Relaxed structures from a DFT study of the reaction O-H* + O-Hf(C5H5)(NMe2)2* → (O)2Hf(C5H5)(NMe2)* + HNMe2 (later ligand exchange; following O-H* + HfCp(NMe2)3 → O-Hf(C5H5)(NMe2)2* + HNMe2; the grafted Hf is bonded to one O and one OH of the surface) on amorphous HfO2 with 6.7 OH per nm²

They can include metastable forms and reference structures, such as a clean host or a free molecule. Learned potentials proposed many of the starting structures, and made any amorphous part.

A slab (C7H23Hf29NO63), relaxed in r2SCAN+rVV10 with the first 49 atoms held:
123
Lattice="11.0452 0 0 -0.3012 10.8186 0 0 0 30" pbc="T T F"
H 3.936 6.808 6
O 4.146 7.474 6.655
H 0.503 1.544 7.021
H 2.618 3.776 7.006
O 1.034 0.885 7.479
O 1.971 3.436 7.627
H 6.892 8.544 7.691
O 1.544 9.102 7.87
O 9.528 8.735 8.066
Hf 3.057 7.979 8.209
H 4.377 10.627 8.22
O 2.018 6.307 8.3
O 4.565 9.685 8.312
O 6.901 8.256 8.61
Hf -0.088 9.996 8.558
O 10.165 4.413 8.75
Hf 2.333 1.742 8.914
O 4.261 1.958 8.916
Hf 1.026 4.792 8.981
H 6.879 6.044 8.958
O 9.872 0.572 9.287
O 6.962 5.309 9.578
O 7.57 2.533 9.751
Hf 8.725 8.243 9.782
O 1.72 0.124 9.932
Hf 5.617 9.168 10.042
O 1.548 3.061 10.13
Hf 8.717 4.309 10.109
O 3.958 7.954 10.117
Hf 5.618 2.347 10.356
O 9.403 6.454 10.39
O 10.53 9.066 10.431
O 5.564 0.263 10.567
Hf 8.797 1.012 10.78
O 7.66 9.826 10.836
O 0.983 5.385 10.872
O 5.046 4.194 10.951
O 6.887 7.56 10.973
O 9.74 2.813 11.216
Hf 6.206 5.764 11.69
O 1.466 8.172 11.661
Hf 0.732 10.249 11.7
Hf -0.152 6.857 11.828
Hf 0.517 3.438 11.92
O 7.726 4.499 11.956
O 4.279 2.08 12.061
O 6.846 1.814 12.203
Hf 3.387 7.977 12.179
O 5.192 9.052 12.168
O 9.95 0.159 12.266
O 0.969 1.471 12.334
O 4.169 6.114 12.324
Hf 5.171 0.305 12.634
O 10.301 5.036 12.602
O 2.791 10.174 12.56
Hf 4.02 4.013 12.773
O 9.409 8.09 12.794
Hf 7.391 8.675 12.753
O 2.086 3.81 13.128
O 6.732 6.879 13.471
O 6.716 10.449 13.479
Hf 7.493 3.146 13.603
O 5.777 4.252 13.606
O 0.452 9.902 13.724
O 0.412 6.875 13.913
Hf 10.787 1.06 13.985
O 8.869 1.743 14.256
O -0.073 3.166 14.252
O 3.104 8.098 14.269
O 4.477 0.056 14.541
Hf 10.25 5.189 14.589
Hf 10.185 8.579 14.746
Hf 2.246 10.075 14.749
O 8.281 4.749 14.787
H 5.787 4.913 14.87
O 3.196 5.1 14.909
O 7.962 8.751 14.87
Hf 7.925 0.143 15.122
O 1.57 1.216 15.053
O 6.57 1.874 15.068
Hf 1.845 3.315 15.129
O 3.896 2.798 15.272
Hf 7.409 6.706 15.429
Hf 2.05 6.777 15.44
O 9.638 10.521 15.388
H 4.929 8.096 15.521
O 9.468 6.845 15.615
O 0.782 5.084 15.843
O 5.871 5.302 15.825
O 1.034 8.6 15.842
Hf 4.949 1.288 16.067
O 5.642 8.024 16.179
H 5.968 9.708 16.639
Hf 4.187 4.524 16.725
O 3.042 10.747 16.693
O 6.227 10.663 16.663
O 3.362 6.581 16.996
O 2.327 3.568 17.228
H 2.653 0.168 17.32
O 5.039 2.684 17.604
H 1.651 4.138 17.611
N 7.375 6.868 17.714
H 7.836 8.942 17.727
H 9.247 7.872 17.815
H 7.463 4.764 17.887
H 9.04 5.589 18.013
Hf 5.106 7.103 18.052
C 8.208 8.004 18.143
C 7.974 5.645 18.273
H 5.44 2.923 18.443
O 5.039 5.216 18.406
H 3.805 9.913 18.585
H 8.221 8.103 19.235
C 4.22 9.152 19.225
H 7.896 5.625 19.369
H 6.353 9.744 19.365
H 2.479 7.809 19.585
C 5.569 9.048 19.62
C 3.523 8.034 19.748
C 5.709 7.862 20.387
C 4.44 7.25 20.481
H 6.623 7.489 20.825
H 4.229 6.308 20.961

A slab (C7H23Hf29NO63), relaxed in r2SCAN+rVV10 with the first 49 atoms held:
123
Lattice="11.0452 0 0 -0.3012 10.8186 0 0 0 30" pbc="T T F"
H 3.936 6.808 6
O 4.146 7.474 6.655
H 0.503 1.544 7.021
H 2.618 3.776 7.006
O 1.034 0.885 7.479
O 1.971 3.436 7.627
H 6.892 8.544 7.691
O 1.544 9.102 7.87
O 9.528 8.735 8.066
Hf 3.057 7.979 8.209
H 4.377 10.627 8.22
O 2.018 6.307 8.3
O 4.565 9.685 8.312
O 6.901 8.256 8.61
Hf -0.088 9.996 8.558
O 10.165 4.413 8.75
Hf 2.333 1.742 8.914
O 4.261 1.958 8.916
Hf 1.026 4.792 8.981
H 6.879 6.044 8.958
O 9.872 0.572 9.287
O 6.962 5.309 9.578
O 7.57 2.533 9.751
Hf 8.725 8.243 9.782
O 1.72 0.124 9.932
Hf 5.617 9.168 10.042
O 1.548 3.061 10.13
Hf 8.717 4.309 10.109
O 3.958 7.954 10.117
Hf 5.618 2.347 10.356
O 9.403 6.454 10.39
O 10.53 9.066 10.431
O 5.564 0.263 10.567
Hf 8.797 1.012 10.78
O 7.66 9.826 10.836
O 0.983 5.385 10.872
O 5.046 4.194 10.951
O 6.887 7.56 10.973
O 9.74 2.813 11.216
Hf 6.206 5.764 11.69
O 1.466 8.172 11.661
Hf 0.732 10.249 11.7
Hf -0.152 6.857 11.828
Hf 0.517 3.438 11.92
O 7.726 4.499 11.956
O 4.279 2.08 12.061
O 6.846 1.814 12.203
Hf 3.387 7.977 12.179
O 5.192 9.052 12.168
O 9.95 0.16 12.267
O 0.97 1.471 12.335
O 4.169 6.114 12.324
Hf 5.171 0.305 12.633
O 10.301 5.036 12.602
O 2.791 10.173 12.56
Hf 4.02 4.013 12.774
O 9.408 8.09 12.794
Hf 7.391 8.675 12.753
O 2.085 3.811 13.129
O 6.732 6.88 13.471
O 6.714 10.449 13.482
Hf 7.494 3.146 13.603
O 5.778 4.253 13.606
O 0.451 9.902 13.724
O 0.412 6.876 13.913
Hf 10.788 1.06 13.985
O 8.869 1.742 14.256
O -0.073 3.165 14.252
O 3.103 8.099 14.269
O 4.473 0.067 14.537
Hf 10.249 5.189 14.589
Hf 10.185 8.58 14.747
Hf 2.247 10.077 14.748
O 8.281 4.747 14.788
H 5.788 4.912 14.867
O 3.196 5.102 14.909
O 7.962 8.752 14.871
Hf 7.926 0.143 15.123
O 1.573 1.215 15.054
O 6.571 1.877 15.071
Hf 1.846 3.315 15.13
O 3.896 2.802 15.271
Hf 7.408 6.707 15.43
Hf 2.049 6.779 15.438
O 9.639 10.521 15.389
H 4.931 8.103 15.521
O 9.468 6.845 15.615
O 0.781 5.084 15.842
O 5.871 5.303 15.822
O 1.032 8.6 15.844
Hf 4.949 1.291 16.067
O 5.644 8.026 16.179
H 5.972 9.713 16.647
Hf 4.187 4.53 16.725
O 3.061 10.721 16.691
O 6.231 10.668 16.666
O 3.36 6.584 16.995
O 2.328 3.572 17.229
H 2.694 0.08 17.36
O 5.035 2.687 17.605
H 1.649 4.141 17.608
N 7.373 6.859 17.715
H 9.256 7.84 17.824
H 7.856 8.927 17.76
H 7.445 4.751 17.861
H 9.026 5.563 18.008
Hf 5.099 7.113 18.051
C 8.22 7.978 18.158
C 7.959 5.624 18.262
H 5.436 2.922 18.445
O 5.036 5.227 18.406
H 4.086 10.076 18.587
C 4.359 9.245 19.216
H 8.239 8.055 19.253
H 7.874 5.59 19.357
H 2.451 8.105 19.381
C 3.496 8.201 19.635
H 6.52 9.587 19.558
C 5.648 8.973 19.714
C 4.255 7.293 20.407
C 5.59 7.758 20.441
H 3.898 6.368 20.831
H 6.418 7.267 20.931
